Relaxed structures from a DFT study of a Ga dangling bond (backed by three N) near the interface of Si3N4 on the polar faces of GaN

They can include metastable forms and reference structures, such as a clean host or a free molecule. Learned potentials proposed many of the starting structures, and made any amorphous part.

A reaction's end (FGa75H22N146Si50), relaxed in HSE06:
294
Lattice="11.4786 0 0 -0.4415 11.4701 0 -0.2932 -0.2245 23.9293" pbc="T T T"
H 7.226 10.296 0.02
N 10.161 1.232 0.444
N 0.028 6.628 0.541
N 9.184 4.405 0.687
N 6.994 1.963 0.816
N 3.839 2.713 0.841
N 0.762 3.566 0.837
N 6.133 4.98 0.767
N 2.166 8.853 0.832
N 10.537 9.632 0.782
N 4.304 11.086 0.779
N 1.685 0.43 0.857
N 3.056 5.773 0.88
N 8.305 7.353 0.926
N 5.264 8.074 0.896
N 7.414 10.399 1.005
Ga 8.739 2.499 1.25
Ga 10.133 7.836 1.348
Ga 9.228 10.968 1.307
Ga 6.53 0.268 1.448
Ga 0.403 1.679 1.357
Ga 5.691 3.172 1.407
Ga 10.951 4.874 1.415
Ga 4.752 6.257 1.417
Ga 1.78 7.025 1.363
Ga 0.839 10.178 1.385
Ga 3.376 0.899 1.45
Ga 2.582 4.081 1.466
Ga 7.846 5.559 1.46
Ga 3.917 9.334 1.488
Ga 6.999 8.61 1.556
N 0.352 1.738 3.335
N 8.796 2.502 3.266
N 10.965 4.828 3.336
N 1.688 7.079 3.348
N 10.103 7.838 3.309
N 9.217 10.932 3.287
N 6.532 0.19 3.401
N 3.474 0.941 3.402
N 5.651 3.256 3.368
N 2.568 3.995 3.407
N 7.873 5.543 3.38
N 4.814 6.309 3.386
N 3.909 9.356 3.407
N 0.811 10.114 3.358
N 7.002 8.604 3.458
Ga 7.011 1.993 3.949
Ga 1.679 0.444 3.975
Ga 10.086 1.229 3.981
Ga 3.9 2.728 4.023
Ga 0.8 3.506 3.991
Ga 9.21 4.263 3.98
Ga 6.101 5.023 4.02
Ga 3.022 5.799 3.979
Ga -0.055 6.595 4.015
Ga 8.349 7.327 4.016
Ga 2.119 8.85 4.008
Ga 10.524 9.639 3.965
Ga 7.456 10.418 3.998
Ga 4.342 11.149 4.049
Ga 5.229 8.074 4.051
N 10.082 1.212 5.942
N 7.005 1.984 5.92
N 0.807 3.507 5.946
N 9.213 4.268 5.931
N 3.02 5.793 5.947
N 10.517 9.633 5.922
N 7.455 10.4 5.947
N 1.682 0.445 5.951
N 3.899 2.732 5.975
N 6.112 5.021 5.962
N -0.069 6.574 5.961
N 8.338 7.332 5.957
N 5.228 8.08 5.984
N 2.127 8.856 5.952
N 4.342 11.146 5.994
Ga 6.568 0.201 6.574
Ga 3.443 0.954 6.606
Ga 0.367 1.727 6.594
Ga 8.759 2.485 6.577
Ga 5.67 3.233 6.588
Ga 2.575 4.011 6.597
Ga 10.976 4.78 6.588
Ga 7.88 5.542 6.564
Ga 4.781 6.288 6.599
Ga 1.71 7.072 6.592
Ga 10.097 7.866 6.598
Ga 7 8.615 6.575
Ga 3.889 9.349 6.59
Ga 0.801 10.127 6.589
Ga 9.213 10.9 6.602
N 6.568 0.19 8.527
N 8.753 2.491 8.529
N 5.66 3.225 8.545
N 10.99 4.78 8.541
N 7.872 5.552 8.503
N 4.785 6.273 8.548
N 1.716 7.07 8.536
N 10.1 7.887 8.548
N 6.99 8.618 8.521
N 3.884 9.325 8.523
N 0.8 10.106 8.549
N 3.442 0.944 8.569
N 0.366 1.73 8.557
N 2.58 3.999 8.562
N 9.213 10.896 8.563
Ga 9.202 4.291 9.127
Ga -0.058 6.589 9.137
Ga 8.326 7.341 9.121
Ga 5.228 8.067 9.142
Ga 4.352 11.104 9.099
Ga 1.655 0.411 9.186
Ga 10.075 1.218 9.183
Ga 6.993 1.971 9.181
Ga 3.9 2.733 9.211
Ga 0.83 3.501 9.232
Ga 6.122 5.005 9.164
Ga 3.012 5.784 9.202
Ga 2.128 8.846 9.216
Ga 7.443 10.388 9.187
Ga 10.538 9.661 9.28
N 8.333 7.363 11.036
N 4.343 11.043 11.014
N 1.63 0.377 11.127
N 10.053 1.234 11.125
N 6.998 1.962 11.146
N 9.197 4.332 11.052
N 6.129 4.969 11.117
N 3.008 5.771 11.149
N -0.061 6.622 11.056
N 5.236 8.035 11.081
N 3.901 2.689 11.215
N 0.834 3.514 11.231
N 2.139 8.822 11.181
N 7.424 10.39 11.161
N 10.537 9.72 11.31
Ga 3.433 0.835 11.542
Ga 10.962 4.854 11.648
Ga 6.478 0.165 11.716
Ga 8.777 2.556 11.7
Ga 7.866 5.611 11.719
Ga 4.794 6.245 11.717
Ga 10.082 7.879 11.732
Ga 6.991 8.579 11.703
Ga 0.351 1.687 11.811
Ga 5.686 3.204 11.806
Ga 1.676 7.029 11.818
Ga 3.922 9.281 11.751
Ga 2.609 4.026 11.94
Ga 9.125 10.99 11.861
Ga 0.909 10.081 12.024
F 3.3 0.054 13.194
H 0.28 1.48 13.36
N 6.131 0.128 13.559
N 8.968 2.942 13.55
N 10.796 5.182 13.581
N 8.077 5.758 13.637
N 4.996 6.132 13.615
N 9.989 7.79 13.627
N 6.978 8.277 13.595
N 1.418 7.036 13.742
N 4.022 8.698 13.749
H 4.003 1.308 13.832
N 3.012 4.216 13.818
N 9.032 0.005 13.947
N 5.7 3.233 13.918
H -0.014 4.521 14.001
N 1.38 9.657 14.005
H 4.006 2.041 14.082
H 6.655 3.543 14.11
Si 9.164 4.565 14.076
H 4.184 9.638 14.137
Si 8.392 7.405 14.153
Si 5.476 7.642 14.199
Si -0.219 6.816 14.261
Si 4.598 4.676 14.385
H 0.491 2.649 14.476
Si 2.34 8.29 14.495
H 9.319 10.974 14.502
Si 5.676 1.431 14.646
Si 6.962 11.217 14.636
Si 8.877 1.721 14.729
N 0.584 3.405 15.155
N 7.314 1.397 15.348
Si 2.203 3.917 15.294
Si 0.874 10.566 15.278
N 1.555 0.777 15.534
N 9.227 4.322 15.742
N 10.66 10.666 15.714
N 10.144 1.847 15.915
N 3.367 2.753 15.916
N 5.689 7.665 15.908
N 8.464 7.856 15.858
N 6.586 10.187 15.924
N 4.708 0.509 15.96
N -0.389 6.785 16.014
N 4.708 4.846 16.118
Si 10.643 3.469 16.173
N 2.8 8.033 16.184
Si -0.068 0.81 16.308
Si 3.045 1.173 16.325
H 9.058 5.106 16.356
N 1.957 5.263 16.414
Si 7.037 8.601 16.437
Si 9.805 7.584 16.898
Si 4.375 7.939 16.908
N 1.276 10.014 16.921
Si 5.281 10.878 16.936
Si 4.546 3.36 17.026
H 6.438 2.084 17.104
Si 3.445 5.408 17.225
Si 0.497 5.759 17.16
Si -0.371 10.204 17.325
N 4.24 9.586 17.524
N 11.081 4.219 17.619
Si 2.508 9.16 17.61
N 5.711 2.386 17.757
H 6.815 6.053 17.846
N 10.292 8.913 17.947
N -0.129 0.322 18.032
N 2.591 1.359 17.959
N 9.405 6.431 18.092
N 4.068 6.712 18.116
N 6.856 0.126 18.191
N 3.503 4.024 18.238
N 7.084 8.778 18.153
H 2.046 0.622 18.378
N 0.608 6.754 18.593
H 8.749 2.147 18.685
Si 7.934 5.993 18.8
Si 7.376 10.366 18.887
Si 2.68 2.74 18.96
N 9.658 2.214 19.131
Si 10.069 3.894 19.055
Si 5.916 1.282 19.171
N 8.361 4.43 19.346
N 2.117 8.846 19.348
Si 10.372 0.69 19.435
Si 10.572 6.517 19.377
N 8.984 10.676 19.509
Si 10.11 9.298 19.648
Si 6.506 8.129 19.718
Si 4.281 6.281 19.834
Si 1.606 7.269 19.947
N 4.986 -0.063 19.963
N 1.305 3.034 19.981
N 3.822 2.297 20.138
N 10.937 4.983 20.08
N 5.434 4.906 20.192
N 7.502 6.864 20.248
N 2.567 5.866 20.282
N 9.9 7.773 20.325
N 4.902 7.929 20.279
N 6.646 9.754 20.321
N 6.407 2.482 20.387
Si 7.116 4.051 20.446
N 2.145 0.319 20.519
Si 1.13 4.662 20.62
N -0.021 9.889 20.596
Si 1.724 10.063 20.585
Si 3.779 0.733 20.809
Si 4.904 3.366 20.772
Si 4.79 9.741 20.807
N 10.997 0.936 21.149
Si 1.137 1.602 21.062
H -0.378 10.704 21.109
Si 8.694 7.372 21.472
H 0.152 8.223 21.507
N 0.697 7.364 21.558
N 3.148 9.888 21.675
Si 7.269 10.092 21.918
N 8.375 0.279 22.154
N 7.367 4.308 22.182
N 0.774 4.83 22.327
N 8.205 8.741 22.325
N 4.521 3.635 22.426
N 9.546 6.026 22.364
N 5.538 10.15 22.405
H 7.571 0.823 22.482
N 4.08 0.938 22.483
Si 9.811 1.258 22.509
N 1.68 2.304 22.546
N 10.124 3.033 22.528
H 5.492 6.12 22.573
Si -0.169 6.234 22.646
Si 8.972 4.396 22.842
Si 5.79 4.723 22.946
Si 3.43 2.405 23.05
Si 0.381 3.352 23.045
Si 4.059 10.828 22.959
H 1.929 8.627 23.741
H 10.171 9.387 23.693
H 7.962 7.282 23.846
H 5.01 7.899 23.807

A reaction's end (FGa75H20N146Si50), relaxed in HSE06:
292
Lattice="11.4786 0 0 -0.4415 11.4701 0 -0.2932 -0.2245 23.9293" pbc="T T T"
H 7.245 10.302 0.024
N 10.163 1.232 0.446
N 0.03 6.63 0.54
N 9.185 4.405 0.684
N 6.996 1.966 0.821
N 3.84 2.715 0.838
N 0.763 3.567 0.835
N 6.134 4.982 0.762
N 2.168 8.858 0.838
N 10.54 9.637 0.792
N 4.306 11.088 0.778
N 1.688 0.433 0.864
N 3.057 5.777 0.887
N 8.307 7.359 0.929
N 5.267 8.079 0.9
N 7.419 10.403 1.011
Ga 8.742 2.501 1.251
Ga 9.232 10.973 1.318
Ga 6.53 0.27 1.449
Ga 0.405 1.683 1.36
Ga 5.692 3.175 1.407
Ga 10.953 4.877 1.413
Ga 4.756 6.262 1.415
Ga 1.781 7.031 1.365
Ga 10.136 7.841 1.35
Ga 0.842 10.183 1.394
Ga 3.379 0.903 1.453
Ga 2.583 4.083 1.465
Ga 7.848 5.562 1.455
Ga 3.919 9.339 1.494
Ga 7.002 8.615 1.561
N 0.356 1.744 3.34
N 8.801 2.507 3.271
N 10.969 4.834 3.336
N 10.108 7.847 3.313
N 9.222 10.939 3.299
N 6.535 0.195 3.404
N 3.478 0.949 3.407
N 5.655 3.263 3.37
N 2.571 4.001 3.409
N 7.878 5.551 3.378
N 4.819 6.318 3.386
N 1.692 7.091 3.353
N 3.912 9.365 3.415
N 0.816 10.124 3.368
N 7.005 8.613 3.465
Ga 1.684 0.453 3.984
Ga 10.093 1.238 3.991
Ga 7.015 1.998 3.952
Ga 3.903 2.735 4.027
Ga 0.803 3.512 3.996
Ga 9.214 4.269 3.98
Ga 6.106 5.031 4.019
Ga 3.026 5.808 3.977
Ga -0.05 6.602 4.016
Ga 8.354 7.335 4.016
Ga 2.123 8.862 4.021
Ga 10.531 9.647 3.976
Ga 7.459 10.428 4.006
Ga 5.232 8.084 4.056
Ga 4.346 11.158 4.057
N 7.011 1.988 5.927
N 9.218 4.276 5.933
N 3.024 5.807 5.945
N 10.53 9.647 5.936
N 1.69 0.458 5.963
N 10.095 1.224 5.956
N 3.905 2.744 5.981
N 0.81 3.513 5.953
N 6.119 5.034 5.961
N -0.064 6.583 5.964
N 8.347 7.345 5.958
N 5.23 8.095 5.991
N 2.132 8.875 5.97
N 7.458 10.414 5.959
N 4.346 11.16 6.003
Ga 6.567 0.21 6.593
Ga 3.449 0.967 6.62
Ga 0.38 1.734 6.618
Ga 8.765 2.494 6.584
Ga 5.68 3.245 6.586
Ga 2.578 4.027 6.594
Ga 10.981 4.79 6.591
Ga 7.888 5.554 6.564
Ga 4.786 6.3 6.598
Ga 1.714 7.085 6.593
Ga 10.105 7.878 6.602
Ga 7.007 8.624 6.576
Ga 3.897 9.368 6.607
Ga 0.81 10.149 6.615
Ga 9.219 10.912 6.609
N 8.761 2.498 8.538
N 5.675 3.24 8.539
N 10.995 4.792 8.543
N 7.885 5.566 8.501
N 4.791 6.288 8.546
N 1.72 7.09 8.537
N 7 8.627 8.52
N 3.895 9.352 8.547
N 6.558 0.195 8.556
N 3.45 0.968 8.586
N 0.388 1.732 8.594
N 2.579 4.024 8.555
N 10.112 7.905 8.553
N 0.817 10.145 8.589
N 9.22 10.909 8.57
Ga 9.209 4.301 9.13
Ga -0.052 6.602 9.141
Ga 8.338 7.354 9.123
Ga 5.24 8.079 9.141
Ga 10.085 1.228 9.196
Ga 6.997 1.98 9.19
Ga 3.907 2.768 9.197
Ga 0.836 3.518 9.24
Ga 6.134 5.02 9.158
Ga 3.016 5.804 9.202
Ga 2.137 8.859 9.223
Ga 7.452 10.395 9.187
Ga 4.336 11.131 9.151
Ga 1.694 0.439 9.259
Ga 10.547 9.678 9.289
N 8.348 7.377 11.037
N 10.066 1.241 11.136
N 9.203 4.339 11.053
N 6.146 4.986 11.106
N 3.009 5.802 11.148
N -0.056 6.635 11.061
N 5.25 8.046 11.078
N 4.296 11.082 11.097
N 6.995 1.959 11.157
N 3.908 2.767 11.166
N 0.834 3.529 11.236
N 2.15 8.835 11.181
N 7.44 10.388 11.153
N 1.715 0.423 11.261
N 10.558 9.744 11.324
Ga 6.497 0.149 11.721
Ga 3.498 0.961 11.655
Ga 8.777 2.564 11.703
Ga 10.963 4.869 11.658
Ga 7.877 5.623 11.718
Ga 4.803 6.249 11.712
Ga 10.093 7.896 11.738
Ga 7.003 8.584 11.711
Ga 0.348 1.72 11.85
Ga 5.686 3.226 11.798
Ga 1.677 7.052 11.822
Ga 3.936 9.271 11.758
Ga 2.602 4.059 11.935
Ga 9.128 11.003 11.883
Ga 0.929 10.094 12.022
H 0.229 1.51 13.39
N 6.104 -0.052 13.536
N 8.952 2.949 13.55
F 3.906 1.206 13.563
N 10.802 5.194 13.59
N 8.09 5.769 13.63
N 5.011 6.091 13.606
N 9.994 7.811 13.633
N 6.981 8.263 13.595
N 1.397 7.134 13.742
N 4.056 8.672 13.744
N 2.947 4.269 13.808
N 9.015 -0.003 13.94
N 5.583 3.141 13.859
H -0.012 4.532 14.016
N 1.565 9.817 13.964
H 6.545 3.373 14.118
Si 9.158 4.568 14.08
H 4.272 9.605 14.124
Si 8.399 7.408 14.154
Si 5.493 7.597 14.198
Si -0.221 6.832 14.269
Si 4.557 4.632 14.36
Si 5.474 1.283 14.504
H 0.452 2.645 14.474
Si 2.382 8.337 14.487
H 9.31 10.978 14.493
Si 6.941 11.19 14.628
Si 8.803 1.718 14.718
N 7.211 1.373 15.247
N 0.552 3.391 15.163
Si 2.178 3.897 15.281
Si 0.894 10.597 15.262
N 1.512 0.802 15.522
N 9.205 4.323 15.745
N 10.67 10.638 15.682
N 4.642 0.433 15.923
N 10.085 1.831 15.909
N 3.362 2.73 15.866
N 5.691 7.642 15.908
N 8.465 7.851 15.859
N 6.586 10.171 15.932
N -0.393 6.779 16.017
N 4.699 4.819 16.092
Si 10.609 3.451 16.174
N 2.805 8.04 16.173
Si -0.113 0.798 16.284
Si 3.016 1.165 16.298
H 9.043 5.108 16.359
N 1.947 5.245 16.41
Si 7.034 8.587 16.439
Si 9.803 7.577 16.9
Si 4.377 7.922 16.906
N 1.288 10.022 16.899
Si 5.266 10.86 16.922
H 6.383 2.014 17.038
Si 4.533 3.328 16.988
Si 3.444 5.383 17.208
Si 0.489 5.742 17.157
Si -0.364 10.192 17.302
N 4.249 9.564 17.538
N 11.062 4.206 17.615
Si 2.514 9.16 17.602
N 5.685 2.335 17.715
H 6.809 6.046 17.847
N 2.58 1.35 17.94
N 10.303 8.907 17.94
N -0.151 0.308 18.005
N 9.399 6.426 18.092
N 4.061 6.69 18.102
N 6.848 0.111 18.177
N 3.504 3.997 18.213
N 7.085 8.76 18.154
H 2.025 0.616 18.35
N 0.601 6.74 18.589
H 8.743 2.137 18.673
Si 7.929 5.987 18.8
Si 2.674 2.725 18.946
Si 7.368 10.353 18.879
Si 5.908 1.27 19.149
N 9.649 2.203 19.127
Si 10.061 3.884 19.054
N 8.356 4.423 19.342
N 2.108 8.841 19.335
Si 10.363 0.678 19.423
Si 10.566 6.508 19.377
N 8.977 10.665 19.503
Si 10.108 9.292 19.639
Si 6.501 8.118 19.718
Si 4.275 6.271 19.823
Si 1.602 7.26 19.936
N 4.98 -0.07 19.956
N 1.299 3.027 19.971
N 3.809 2.29 20.133
N 10.93 4.973 20.079
N 5.427 4.899 20.182
N 2.563 5.856 20.272
N 7.498 6.854 20.251
N 9.896 7.768 20.32
N 4.895 7.918 20.27
N 6.639 9.746 20.317
N 6.396 2.476 20.361
Si 7.109 4.041 20.438
N 2.14 0.313 20.512
Si 1.125 4.654 20.613
N -0.026 9.884 20.588
Si 1.72 10.058 20.577
Si 3.775 0.726 20.802
Si 4.896 3.359 20.758
Si 4.785 9.736 20.799
N 10.992 0.93 21.141
Si 1.133 1.597 21.055
H -0.383 10.697 21.103
N 0.695 7.358 21.55
Si 8.691 7.367 21.469
H 0.15 8.217 21.498
N 3.143 9.882 21.669
Si 7.264 10.085 21.914
N 8.373 0.273 22.155
N 7.365 4.295 22.175
N 0.773 4.826 22.323
N 8.2 8.736 22.325
N 4.521 3.627 22.418
N 9.544 6.022 22.363
N 5.533 10.143 22.401
H 7.569 0.816 22.484
N 4.075 0.932 22.478
Si 9.809 1.252 22.504
N 1.676 2.298 22.541
N 10.123 3.027 22.527
H 5.492 6.114 22.565
Si -0.169 6.231 22.642
Si 8.971 4.391 22.837
Si 5.788 4.716 22.939
Si 3.429 2.401 23.045
Si 0.38 3.349 23.042
Si 4.056 10.823 22.955
H 1.93 8.637 23.747
H 10.179 9.396 23.702
H 7.964 7.294 23.849
H 5.014 7.909 23.811
